Relaxed structures from a DFT study of interstitial H in amorphous In2O3

They can include metastable forms and reference structures, such as a clean host or a free molecule. Learned potentials proposed many of the starting structures, and made any amorphous part.

A periodic cell (HIn72O108, charge +1), relaxed in HSE06:
181
Lattice="13.5484 0 0 0 13.5484 0 0 0 13.5484" pbc="T T T"
In 0.497 2.575 0.129
O 5.277 4.729 0.087
In 9.634 6.346 0.175
In 3.884 11.294 0.335
O 10.989 10.808 0.617
In 12.813 6.668 0.683
O 0.756 11.378 0.744
In 11.252 3.661 0.788
O 1.131 0.783 0.925
O 9.8 8.28 0.995
O 12.857 8.728 1.046
O 3.068 6.289 1.143
O 2.781 9.529 1.093
In 12.425 12.199 1.222
In 4.303 8.043 1.272
In 9.116 10.336 1.337
O 5.724 11.087 1.334
In 6.792 5.489 1.408
O 4.481 2.299 1.496
In 9.328 0.74 1.61
O 11.178 5.661 1.556
In 3.035 0.649 1.71
In 3.792 4.404 1.718
O 8.255 12.489 1.663
O 6.254 7.472 1.805
O 13.025 3.068 1.958
O 0.569 6.003 2.097
O 10.308 2.565 2.235
O 8.657 5.231 2.154
O 3.137 12.143 2.215
O 11.264 0.027 2.269
O 7.791 1.98 2.53
In 1.652 10.768 2.674
O 5.543 4.593 2.905
O 2.298 3.818 3.035
In 12.261 9.282 2.988
In 6.718 11.925 3.047
In 1.774 7.217 3.147
O 8.031 10.116 3.115
O 13.161 11.324 3.06
In 5.882 2.002 3.155
O 5.437 13.535 3.232
In 10.11 6.371 3.299
O 3.626 8.002 3.337
In 11.961 1.732 3.383
In 0.31 4.408 3.381
In 7.078 8.306 3.472
In 8.909 3.442 3.613
O 0.757 8.979 3.624
O 2.752 0.807 3.795
O 11.786 7.438 3.874
O 10.874 10.466 3.963
O 8.717 7.467 4.346
In 3.818 12.563 4.255
O 5.393 10.864 4.35
In 2.921 2.711 4.641
O 10.212 4.796 4.611
O 2.665 10.735 4.625
O 12.775 3.247 4.663
O 12.792 0.462 4.817
O 0.89 6.132 4.841
In 12.154 12.055 4.768
O 4.937 2.435 4.904
O 5.865 7.488 4.935
O 10.032 1.998 5
O 7.334 3.876 4.957
In 5.755 5.319 4.974
In 4.294 9.1 5.014
In 9.159 10.77 4.985
O 7.809 12.427 4.969
O 3.824 4.829 5.578
In 12.449 6.878 5.733
In 1.096 9.618 5.651
In 9.126 0.388 5.942
In 11.224 3.657 6.017
O 0.089 11.344 6.03
O 10.419 12.254 6.034
O 1.657 2.611 6.229
In 2.482 6.178 6.234
O 7.885 9.665 6.154
In 6.125 11.446 6.218
O 2.632 8.263 6.277
O 4.657 13.079 6.286
In 8.332 7.514 6.383
In 0.022 1.264 6.53
O 13.046 8.611 6.598
In 5.506 1.642 6.669
O 7.511 1.329 6.939
O 7.113 5.838 6.926
O 4.959 9.787 6.899
In 7.827 3.782 6.966
O 10.373 7.406 7.033
O 12.232 5.341 7.082
O 12.329 2.646 7.57
O 9.753 3.932 7.637
O 1.48 0.259 7.83
O 5.99 3.444 7.793
In 2.652 3.152 7.947
O 1.741 5.131 7.85
O 7.101 11.967 7.946
In 0.499 11.828 7.985
In 3.417 13.131 7.968
O 12.592 13.385 8.002
O 9.688 0.502 8.144
In 11.543 9.013 8.059
O 4.051 1.641 8.151
In 3.534 8.933 8.212
O 2.454 11.032 8.18
In 7.879 10.076 8.266
O 9.936 10.4 8.292
O 4.245 6.862 8.372
O 7.831 7.971 8.418
In 10.869 12.292 8.353
In 13.41 4.374 8.626
In 10.621 5.917 8.556
In 6.253 6.449 8.786
In 7.709 0.182 8.859
O 12.56 10.659 8.89
In 10.624 2.378 9.005
O 1.112 2.771 9.367
O 11.933 7.477 9.41
O 1.832 8.044 9.434
In 2.644 6.093 9.577
In 0.287 0.834 9.706
O 3.493 4.05 9.744
O 11.594 4.365 9.722
In 5.446 3.055 9.755
O 4.192 9.674 10.02
O 3.763 12.894 9.969
O 6.363 1.195 10.077
O 9.2 6.034 10.132
O 11.922 1.37 10.255
O 9.02 2.616 10.333
O 7.56 9.983 10.34
In 2.764 11.125 10.313
O 0.81 12.338 10.282
O 6.375 4.884 10.386
O 0.538 5.591 10.432
In 8.561 7.982 10.493
In 0.1 7.747 10.562
O 10.812 12.246 10.616
O 6.47 7.551 10.674
O 8.13 12.925 10.77
In 12.629 11.348 10.928
In 2.475 2.835 11.177
In 9.111 11.15 11.233
In 8.441 4.43 11.333
O 10.002 9.215 11.339
In 5.721 9.507 11.356
In 4.91 0.034 11.481
O 4.428 2.189 11.565
In 12.036 5.064 11.584
O 3.473 6.28 11.588
O 1.19 1.293 11.663
In 8.063 1.262 11.706
H 3.548 7.23 11.819
O 13.035 9.531 11.777
In 11.342 0.675 12.062
In 5.722 6.205 12.086
O 5.309 11.448 12.158
O 2.295 10.965 12.282
O 7.432 3.057 12.573
O 11.502 6.949 12.551
O 0.939 7.507 12.639
O 10.212 4.552 12.651
O 12.725 12.77 12.665
O 4.941 8.133 12.819
In 1.366 12.997 12.787
O 7.722 6.002 12.941
O 6.368 0.532 12.961
O 12.123 2.39 12.954
In 1.866 5.707 13.012
In 11.247 9.036 13.01
O 8.208 10.672 13.048
O 9.566 0.704 13.086
O 2.288 3.671 13.128
O 13.36 4.846 13.176
O 3.484 13.333 13.239
In 5.584 2.597 13.265
In 1.055 9.519 13.313
In 6.875 12.134 13.507

A periodic cell (HIn72O108, charge +1), relaxed in r2SCAN:
181
Lattice="13.5484 0 0 0 13.5484 0 0 0 13.5484" pbc="T T T"
O 5.276 4.727 0.108
In 9.669 6.386 0.06
In 0.5 2.681 0.157
In 3.869 11.351 0.337
O 10.988 10.873 0.462
In 12.876 6.679 0.632
O 0.762 11.429 0.701
In 11.154 3.686 0.819
O 1.013 0.813 0.92
O 9.821 8.291 0.95
O 12.858 8.763 1.03
H 6.742 8.113 1.079
O 2.759 9.586 1.106
O 3.02 6.343 1.177
In 12.43 12.218 1.198
In 4.231 8.085 1.291
In 9.173 10.348 1.284
O 5.716 11.072 1.321
In 6.825 5.47 1.383
O 11.167 5.706 1.501
In 9.311 0.713 1.62
O 4.498 2.275 1.553
O 8.243 12.473 1.6
In 2.929 0.729 1.679
In 3.755 4.408 1.669
O 6.399 7.654 1.869
O 12.943 3.089 1.96
O 8.669 5.138 2.147
O 10.275 2.53 2.243
O 0.462 6.062 2.198
O 3.109 12.221 2.225
O 11.236 13.531 2.308
O 7.762 1.932 2.524
In 1.669 10.769 2.658
O 5.488 4.788 2.88
O 2.24 3.855 2.986
In 12.309 9.241 3.006
O 13.187 11.314 3.025
In 6.753 11.848 3.024
O 8.205 10.163 3.1
In 5.87 1.862 3.178
In 1.804 7.166 3.193
In 10.069 6.388 3.253
O 3.645 8.007 3.329
In 11.938 1.722 3.398
In 0.246 4.427 3.405
O 5.455 13.398 3.41
In 8.884 3.433 3.615
O 0.81 8.979 3.645
O 2.707 0.93 3.774
In 7.015 8.591 3.796
O 11.752 7.429 3.89
O 10.956 10.435 4.019
O 8.614 7.394 4.322
O 5.725 10.406 4.275
In 3.67 12.687 4.283
In 2.92 2.856 4.645
O 10.219 4.805 4.589
O 2.762 10.761 4.621
O 12.785 3.213 4.699
In 12.188 12.061 4.739
O 12.845 0.455 4.782
O 4.926 2.426 4.88
O 7.301 3.807 4.943
O 0.91 6.128 4.91
O 10.041 1.989 4.99
In 5.759 5.306 4.967
O 5.778 7.439 5.006
In 9.23 10.767 5.023
O 7.815 12.398 4.975
In 4.259 9.052 5.067
O 3.796 4.793 5.558
In 12.45 6.882 5.75
In 1.107 9.638 5.667
In 9.122 0.384 5.944
In 11.217 3.676 6.023
O 0.177 11.413 5.99
O 10.453 12.274 6.032
O 7.906 9.579 6.082
In 6.134 11.41 6.141
O 1.649 2.632 6.231
O 4.648 13.009 6.233
In 2.519 6.178 6.325
O 2.616 8.279 6.297
In 8.393 7.418 6.387
In 0.025 1.276 6.514
In 5.499 1.62 6.644
O 13.024 8.66 6.579
O 7.508 1.328 6.944
O 7.118 5.782 6.903
O 4.962 9.814 6.937
In 7.818 3.726 6.964
O 10.409 7.377 7.022
O 12.24 5.334 7.098
O 12.322 2.64 7.568
O 9.745 3.93 7.638
O 1.499 0.258 7.824
O 5.947 3.441 7.761
In 2.667 3.108 7.949
O 1.754 5.124 7.91
O 7.099 11.947 7.902
In 0.492 11.846 7.982
In 3.432 13.072 7.959
O 12.589 13.403 7.982
O 9.672 0.49 8.148
O 4.067 1.562 8.129
In 11.524 9.023 8.058
In 3.516 8.918 8.242
In 7.82 10.026 8.225
O 9.89 10.387 8.225
O 2.438 11.005 8.179
O 4.212 6.823 8.273
In 10.865 12.28 8.336
O 7.819 7.926 8.396
In 13.42 4.368 8.631
In 10.64 5.911 8.599
In 6.228 6.405 8.752
In 7.705 0.134 8.88
O 12.525 10.698 8.877
In 10.616 2.373 8.989
O 1.119 2.778 9.377
O 11.937 7.48 9.388
O 1.815 8.02 9.427
In 2.692 6.081 9.645
In 0.316 0.855 9.703
In 5.464 3.034 9.747
O 3.537 3.972 9.683
O 11.582 4.323 9.73
O 4.198 9.665 10.039
O 3.731 12.893 9.979
O 6.364 1.17 10.083
O 9.172 6.026 10.13
O 11.932 1.363 10.229
O 9.005 2.593 10.331
O 7.537 9.963 10.315
In 2.751 11.105 10.321
O 0.81 12.361 10.324
O 6.395 4.862 10.365
O 0.512 5.54 10.471
In 8.497 7.958 10.499
O 6.382 7.538 10.637
In 0.078 7.696 10.588
O 10.762 12.256 10.582
O 8.063 12.882 10.836
In 12.59 11.391 10.936
In 2.513 2.902 11.223
In 9.106 11.111 11.224
In 8.4 4.432 11.318
O 10.001 9.175 11.297
In 5.719 9.501 11.393
In 4.904 0.048 11.474
O 4.453 2.194 11.585
In 12.116 4.85 11.641
O 3.513 6.016 11.551
In 8.057 1.261 11.725
O 1.182 1.369 11.684
O 13.039 9.557 11.742
In 5.554 6.213 12.048
In 11.356 0.788 12.067
O 5.281 11.473 12.147
O 2.323 10.976 12.294
O 11.569 6.913 12.483
O 7.449 3.07 12.617
O 10.17 4.548 12.631
O 12.698 12.846 12.647
O 0.931 7.529 12.654
In 1.342 13.038 12.745
O 12.127 2.619 12.822
In 1.99 5.754 12.919
O 6.363 0.539 12.99
O 7.675 6.092 12.967
O 5.202 8.182 13.011
In 11.279 9.021 12.959
O 8.148 10.568 13.021
O 9.595 0.764 13.1
O 13.519 4.863 13.205
O 3.449 13.391 13.241
In 5.588 2.595 13.301
O 2.395 3.652 13.256
In 1.049 9.547 13.289
In 6.881 12.113 13.457

A periodic cell (HIn72O108, charge +1), relaxed in HSE06:
181
Lattice="13.5484 0 0 0 13.5484 0 0 0 13.5484" pbc="T T T"
O 5.284 4.724 0.111
In 9.667 6.391 0.073
In 0.496 2.708 0.168
In 3.856 11.354 0.335
O 10.986 10.851 0.494
In 12.867 6.678 0.653
O 0.741 11.427 0.702
In 11.154 3.695 0.831
O 1.043 0.85 0.893
O 9.796 8.305 0.905
O 12.848 8.749 1.049
O 3.012 6.322 1.142
H 6.696 8.123 1.076
O 2.749 9.593 1.089
In 12.411 12.205 1.2
In 4.194 8.069 1.277
In 9.153 10.344 1.258
O 5.699 11.098 1.326
In 6.823 5.492 1.391
O 4.511 2.271 1.533
O 11.146 5.712 1.516
In 9.308 0.721 1.605
O 8.23 12.488 1.609
In 2.934 0.723 1.665
In 3.768 4.421 1.675
O 6.375 7.668 1.871
O 12.939 3.092 1.963
O 10.258 2.542 2.241
O 8.643 5.142 2.192
O 0.454 6.054 2.215
O 3.08 12.22 2.215
O 11.242 0.016 2.264
O 7.758 1.909 2.562
In 1.648 10.771 2.648
O 5.475 4.839 2.867
O 2.262 3.848 2.993
In 12.294 9.234 3.02
O 13.171 11.318 3.028
In 6.767 11.814 3.034
In 5.852 1.78 3.145
O 8.228 10.148 3.09
In 1.765 7.175 3.212
In 10.063 6.356 3.293
O 3.602 8 3.309
In 11.911 1.723 3.407
In 0.266 4.402 3.4
O 5.453 13.342 3.408
In 8.863 3.421 3.632
O 0.788 8.986 3.651
O 2.752 0.928 3.753
In 7.035 8.576 3.795
O 11.739 7.416 3.91
O 10.99 10.406 4.098
O 5.754 10.365 4.281
In 3.662 12.667 4.271
O 8.626 7.396 4.352
In 2.948 2.841 4.642
O 10.2 4.778 4.61
O 2.757 10.747 4.591
O 12.762 3.224 4.681
O 12.824 0.457 4.794
O 4.954 2.408 4.846
In 12.211 12.048 4.773
In 5.75 5.319 4.943
O 0.905 6.122 4.913
O 10.031 1.978 4.989
O 7.307 3.865 4.972
O 5.767 7.431 4.964
In 4.256 9.032 5.043
In 9.237 10.769 5.028
O 7.816 12.369 4.978
O 3.804 4.796 5.552
In 1.116 9.623 5.666
In 12.454 6.878 5.76
In 9.123 0.377 5.946
In 11.218 3.671 6.033
O 0.2 11.396 6.004
O 10.453 12.286 6.023
O 7.938 9.577 6.102
In 6.12 11.386 6.147
O 1.66 2.614 6.208
O 4.631 12.973 6.217
In 2.506 6.156 6.313
O 2.617 8.255 6.286
In 8.414 7.436 6.415
In 0.021 1.276 6.518
In 5.52 1.642 6.626
O 13.036 8.645 6.579
O 7.498 1.28 6.929
O 7.134 5.823 6.947
O 4.925 9.8 6.906
In 7.827 3.788 6.975
O 12.246 5.335 7.107
O 10.416 7.373 7.059
O 12.317 2.638 7.566
O 9.751 3.923 7.644
O 1.494 0.261 7.823
O 5.99 3.417 7.773
O 1.77 5.109 7.908
O 7.092 11.925 7.897
In 3.428 13.08 7.94
In 2.64 3.077 7.95
In 0.502 11.847 7.992
O 12.594 13.394 7.982
O 9.667 0.487 8.149
O 4.059 1.561 8.056
In 11.554 9.025 8.062
In 3.519 8.916 8.244
In 7.872 10.044 8.236
O 9.929 10.391 8.203
O 2.443 11.019 8.196
O 4.239 6.839 8.312
In 10.87 12.29 8.345
O 7.833 7.955 8.42
In 13.425 4.378 8.645
In 10.659 5.922 8.625
In 6.244 6.44 8.778
In 7.688 0.128 8.853
O 12.548 10.691 8.873
In 10.615 2.371 8.996
O 1.098 2.771 9.366
O 11.959 7.495 9.402
O 1.831 7.995 9.412
In 2.714 6.068 9.634
In 0.298 0.85 9.7
In 5.476 3.05 9.749
O 3.529 3.931 9.675
O 11.598 4.338 9.745
O 4.186 9.668 10.044
O 3.769 12.897 9.953
O 6.366 1.183 10.063
O 9.185 6.041 10.149
O 11.914 1.346 10.237
O 9.024 2.617 10.341
O 7.535 9.975 10.317
In 2.772 11.135 10.324
O 0.801 12.361 10.304
O 6.397 4.876 10.367
O 0.519 5.551 10.469
In 8.503 7.971 10.507
In 0.111 7.702 10.578
O 10.767 12.209 10.566
O 6.405 7.545 10.668
O 8.091 12.908 10.794
In 12.599 11.389 10.927
In 2.513 2.873 11.216
In 9.092 11.127 11.222
In 8.409 4.438 11.323
O 9.975 9.186 11.323
In 5.71 9.505 11.386
In 4.909 0.053 11.466
O 3.519 6.008 11.539
O 1.194 1.339 11.646
O 4.456 2.188 11.582
In 8.066 1.264 11.697
In 12.104 4.894 11.65
O 13.028 9.563 11.749
In 11.378 0.816 12.096
In 5.552 6.219 12.058
O 5.274 11.469 12.154
O 2.299 10.996 12.284
O 11.561 6.917 12.511
O 7.44 3.062 12.582
O 10.176 4.559 12.647
O 0.934 7.545 12.644
O 12.691 12.849 12.65
O 12.138 2.632 12.843
In 1.333 13.047 12.752
In 1.982 5.761 12.889
O 6.368 0.539 12.963
O 7.678 6.082 12.995
O 5.196 8.183 13.016
In 11.275 9.02 12.959
O 8.145 10.63 13.018
O 9.598 0.788 13.089
O 2.358 3.659 13.207
O 13.506 4.892 13.204
O 3.447 13.382 13.238
In 5.592 2.604 13.281
In 1.036 9.557 13.282
In 6.853 12.131 13.48

A periodic cell (HIn72O108, charge +1), relaxed in r2SCAN:
181
Lattice="13.5484 0 0 0 13.5484 0 0 0 13.5484" pbc="T T T"
In 0.494 2.66 0.109
O 5.386 4.788 0.156
In 9.687 6.354 0.152
In 3.873 11.348 0.34
O 10.986 10.861 0.491
In 12.861 6.67 0.635
O 0.766 11.418 0.7
In 11.162 3.659 0.779
O 1.023 0.809 0.916
O 9.873 8.275 1.007
O 12.876 8.752 1.027
O 2.787 9.571 1.133
O 3.108 6.364 1.192
In 12.432 12.221 1.2
In 4.348 8.132 1.337
In 9.157 10.322 1.297
O 5.712 11.096 1.329
O 4.511 2.288 1.521
O 11.202 5.649 1.536
In 9.3 0.725 1.616
In 6.709 5.634 1.626
O 8.239 12.488 1.601
In 2.945 0.74 1.67
In 3.74 4.388 1.657
O 12.951 3.07 1.92
O 6.304 7.646 1.953
O 8.654 5.222 2.067
O 0.557 6.037 2.106
O 10.269 2.545 2.228
O 3.12 12.232 2.221
O 11.232 13.545 2.294
O 7.739 1.986 2.473
In 1.681 10.78 2.662
O 2.243 3.863 3.007
O 5.429 4.654 2.981
In 12.309 9.256 2.987
O 13.191 11.331 3.029
In 6.745 11.875 3.033
O 8.188 10.179 3.109
In 5.859 1.948 3.193
In 1.822 7.191 3.153
In 10.057 6.422 3.261
In 11.944 1.724 3.377
In 0.243 4.438 3.352
O 3.653 8.002 3.391
O 5.469 13.454 3.408
In 8.878 3.446 3.586
O 0.807 8.987 3.634
In 6.962 8.561 3.696
O 2.709 0.933 3.765
O 11.782 7.415 3.845
O 10.964 10.423 4.028
O 8.626 7.471 4.313
O 5.716 10.419 4.279
In 3.694 12.696 4.277
O 12.762 3.249 4.648
O 10.172 4.822 4.577
O 2.762 10.776 4.624
In 2.907 2.846 4.656
O 12.823 0.464 4.788
In 12.188 12.057 4.751
O 4.908 2.424 4.918
O 7.297 3.815 4.926
O 0.882 6.145 4.862
O 10.029 1.994 4.971
In 9.215 10.752 4.996
O 7.821 12.409 4.97
In 5.723 5.299 5.053
O 5.837 7.438 5.101
In 4.277 9.046 5.099
O 3.769 4.77 5.651
In 12.436 6.902 5.728
In 1.113 9.644 5.655
In 9.134 0.371 5.928
In 11.212 3.685 5.987
O 0.183 11.418 5.998
O 10.45 12.246 6.037
O 7.9 9.635 6.131
In 6.151 11.399 6.146
O 1.628 2.626 6.235
O 4.657 13.006 6.242
In 2.457 6.186 6.293
O 2.604 8.281 6.322
In 8.32 7.457 6.366
In 0.03 1.251 6.524
O 13.016 8.67 6.572
In 5.51 1.593 6.656
O 7.528 1.329 6.936
In 7.835 3.704 6.941
O 7.131 5.761 6.93
O 10.374 7.401 6.997
O 4.954 9.825 6.955
O 12.23 5.345 7.071
O 12.333 2.65 7.533
O 9.757 3.916 7.619
O 5.975 3.423 7.765
O 1.507 0.259 7.852
In 2.675 3.132 7.93
O 1.731 5.143 7.902
O 7.085 11.967 7.919
In 0.501 11.848 7.99
In 3.446 13.075 7.973
O 12.594 13.396 7.971
O 9.691 0.476 8.127
O 4.066 1.571 8.132
In 11.513 9.03 8.051
O 2.443 11.021 8.204
O 4.222 6.836 8.329
In 3.516 8.917 8.256
In 7.819 10.052 8.251
O 9.893 10.394 8.311
In 10.878 12.274 8.342
O 7.803 7.942 8.398
In 10.634 5.917 8.548
In 13.405 4.371 8.62
In 6.236 6.405 8.767
In 7.723 0.152 8.878
In 10.669 2.332 8.931
O 12.542 10.697 8.892
O 1.134 2.809 9.379
O 11.91 7.487 9.384
O 1.815 8.033 9.448
In 2.663 6.084 9.636
In 0.375 0.878 9.728
In 5.466 3.027 9.742
O 3.555 3.983 9.653
O 11.546 4.319 9.714
O 4.218 9.69 10.029
O 3.723 12.93 10.003
O 6.368 1.167 10.094
O 9.161 6.018 10.086
O 11.975 1.356 10.21
O 9.037 2.487 10.256
O 7.538 9.955 10.337
In 2.776 11.124 10.339
O 6.422 4.851 10.385
O 0.455 5.56 10.433
O 0.828 12.389 10.377
In 8.504 7.958 10.484
In 0.063 7.712 10.578
O 10.78 12.273 10.611
O 6.396 7.508 10.658
O 8.084 12.873 10.823
In 12.608 11.394 10.951
In 8.484 4.325 11.122
In 2.552 2.977 11.247
In 9.12 11.104 11.228
O 9.995 9.16 11.324
In 5.717 9.505 11.398
In 4.896 0.083 11.504
O 4.487 2.25 11.618
In 12.104 4.883 11.612
O 3.446 5.891 11.556
In 8.056 1.236 11.725
O 1.219 1.429 11.713
O 13.041 9.555 11.753
In 11.343 0.763 12.027
In 5.458 6.206 12.033
O 5.292 11.493 12.15
O 2.34 10.96 12.306
O 7.5 3.116 12.528
O 11.548 6.904 12.506
O 10.094 4.583 12.611
O 0.923 7.526 12.647
O 12.704 12.859 12.66
In 1.348 13.041 12.745
O 12.102 2.622 12.77
O 5.1 8.171 12.93
O 6.386 0.567 13.003
In 1.979 5.78 13.007
In 11.285 9.02 12.977
O 8.157 10.572 13.028
O 9.601 0.784 13.096
O 7.619 6.574 13.131
O 13.502 4.854 13.177
O 3.451 13.392 13.234
In 5.673 2.653 13.318
O 2.403 3.677 13.31
In 1.075 9.531 13.302
H 7.356 7.474 13.403
In 6.884 12.118 13.465

A periodic cell (HIn72O108, charge +1), relaxed in HSE06:
181
Lattice="13.5484 0 0 0 13.5484 0 0 0 13.5484" pbc="T T T"
In 0.489 2.678 0.113
O 5.393 4.791 0.147
In 9.688 6.357 0.177
In 3.86 11.35 0.336
O 10.99 10.838 0.527
In 12.862 6.668 0.652
O 0.747 11.414 0.698
In 11.165 3.67 0.796
O 1.047 0.838 0.89
O 9.849 8.29 0.964
O 12.869 8.738 1.046
O 2.78 9.579 1.117
O 3.094 6.344 1.155
In 12.418 12.209 1.203
In 4.318 8.112 1.326
In 9.144 10.32 1.277
O 5.695 11.125 1.334
O 4.526 2.287 1.5
In 9.3 0.73 1.601
In 6.709 5.658 1.618
O 11.194 5.656 1.551
O 8.226 12.503 1.617
In 2.946 0.733 1.654
In 3.753 4.402 1.66
O 12.95 3.068 1.925
O 6.273 7.658 1.959
O 8.64 5.237 2.091
O 0.538 6.033 2.137
O 10.252 2.555 2.224
O 3.089 12.233 2.21
O 11.239 0.028 2.252
O 7.74 1.958 2.517
In 1.662 10.779 2.651
O 2.262 3.853 3.009
O 5.416 4.716 2.959
In 12.294 9.252 2.999
O 13.179 11.334 3.032
In 6.76 11.833 3.044
O 8.211 10.159 3.101
In 5.842 1.846 3.153
In 1.781 7.197 3.176
In 0.263 4.407 3.35
In 10.05 6.391 3.3
In 11.919 1.724 3.387
O 3.605 8.001 3.37
O 5.466 13.388 3.41
In 8.86 3.43 3.605
O 0.784 8.993 3.642
O 2.764 0.938 3.742
In 6.975 8.542 3.697
O 11.754 7.416 3.875
O 10.991 10.405 4.089
O 8.618 7.45 4.341
O 5.743 10.375 4.287
In 3.682 12.677 4.265
O 12.742 3.254 4.635
O 10.164 4.79 4.587
O 2.753 10.766 4.596
In 2.942 2.841 4.652
O 12.81 0.464 4.797
In 12.208 12.046 4.779
O 4.946 2.413 4.877
O 0.876 6.139 4.872
O 10.022 1.981 4.97
O 7.31 3.885 4.95
In 5.716 5.316 5.017
In 9.223 10.755 5.001
O 7.819 12.38 4.976
O 5.809 7.43 5.064
In 4.27 9.023 5.076
O 3.776 4.78 5.626
In 12.44 6.9 5.74
In 1.119 9.631 5.654
In 9.132 0.365 5.929
In 11.212 3.68 5.996
O 0.201 11.4 6.011
O 10.451 12.261 6.026
O 7.934 9.627 6.148
O 1.646 2.602 6.21
In 6.136 11.375 6.152
O 4.641 12.978 6.228
In 2.446 6.163 6.284
O 2.602 8.257 6.314
In 8.35 7.47 6.395
In 0.025 1.255 6.526
In 5.525 1.612 6.633
O 13.029 8.657 6.576
O 7.517 1.289 6.921
In 7.837 3.765 6.95
O 4.912 9.814 6.925
O 7.145 5.804 6.971
O 10.386 7.397 7.031
O 12.234 5.345 7.081
O 12.325 2.647 7.533
O 9.759 3.911 7.622
O 6.007 3.401 7.769
O 1.5 0.265 7.854
In 2.641 3.091 7.938
O 1.747 5.122 7.9
O 7.08 11.943 7.912
In 0.508 11.852 7.996
In 3.439 13.083 7.955
O 12.599 13.39 7.976
O 9.684 0.474 8.129
O 4.06 1.568 8.064
In 11.546 9.034 8.058
O 2.443 11.04 8.224
In 3.518 8.913 8.257
In 7.873 10.068 8.259
O 9.934 10.4 8.285
O 4.248 6.851 8.369
O 7.822 7.97 8.422
In 10.882 12.288 8.355
In 13.406 4.381 8.634
In 10.652 5.928 8.572
In 7.703 0.143 8.85
In 6.255 6.438 8.79
In 10.661 2.333 8.936
O 12.569 10.694 8.894
O 1.103 2.799 9.367
O 11.931 7.503 9.397
O 1.826 8.007 9.43
In 2.681 6.071 9.621
In 0.346 0.874 9.728
In 5.477 3.044 9.739
O 3.541 3.936 9.654
O 11.56 4.335 9.728
O 4.206 9.693 10.032
O 3.761 12.933 9.978
O 6.371 1.181 10.073
O 9.175 6.03 10.104
O 11.948 1.34 10.219
O 9.051 2.517 10.266
O 7.539 9.967 10.338
In 2.798 11.152 10.342
O 6.422 4.863 10.382
O 0.457 5.57 10.431
O 0.819 12.401 10.376
In 8.514 7.972 10.491
In 0.094 7.718 10.571
O 10.787 12.23 10.601
O 6.422 7.515 10.687
O 8.112 12.898 10.779
In 12.617 11.392 10.946
In 8.491 4.337 11.131
In 2.555 2.942 11.247
In 9.108 11.122 11.23
O 9.973 9.173 11.349
In 5.71 9.509 11.387
In 4.903 0.084 11.496
O 3.45 5.897 11.536
O 4.492 2.24 11.613
In 12.093 4.928 11.621
In 8.062 1.24 11.696
O 1.216 1.416 11.69
O 13.033 9.56 11.76
In 5.448 6.221 12.037
In 11.359 0.787 12.057
O 5.288 11.489 12.157
O 2.321 10.975 12.295
O 7.494 3.109 12.503
O 11.546 6.906 12.533
O 10.098 4.598 12.629
O 0.928 7.538 12.641
O 12.695 12.861 12.666
In 1.337 13.048 12.746
O 12.106 2.629 12.799
O 5.093 8.176 12.927
O 6.391 0.569 12.976
In 1.976 5.783 12.972
In 11.282 9.017 12.978
O 8.161 10.638 13.03
O 9.596 0.794 13.082
O 13.493 4.876 13.175
O 7.621 6.565 13.163
O 3.446 13.384 13.226
In 5.673 2.666 13.293
O 2.376 3.682 13.271
In 1.066 9.54 13.296
H 7.366 7.468 13.414
In 6.86 12.138 13.49
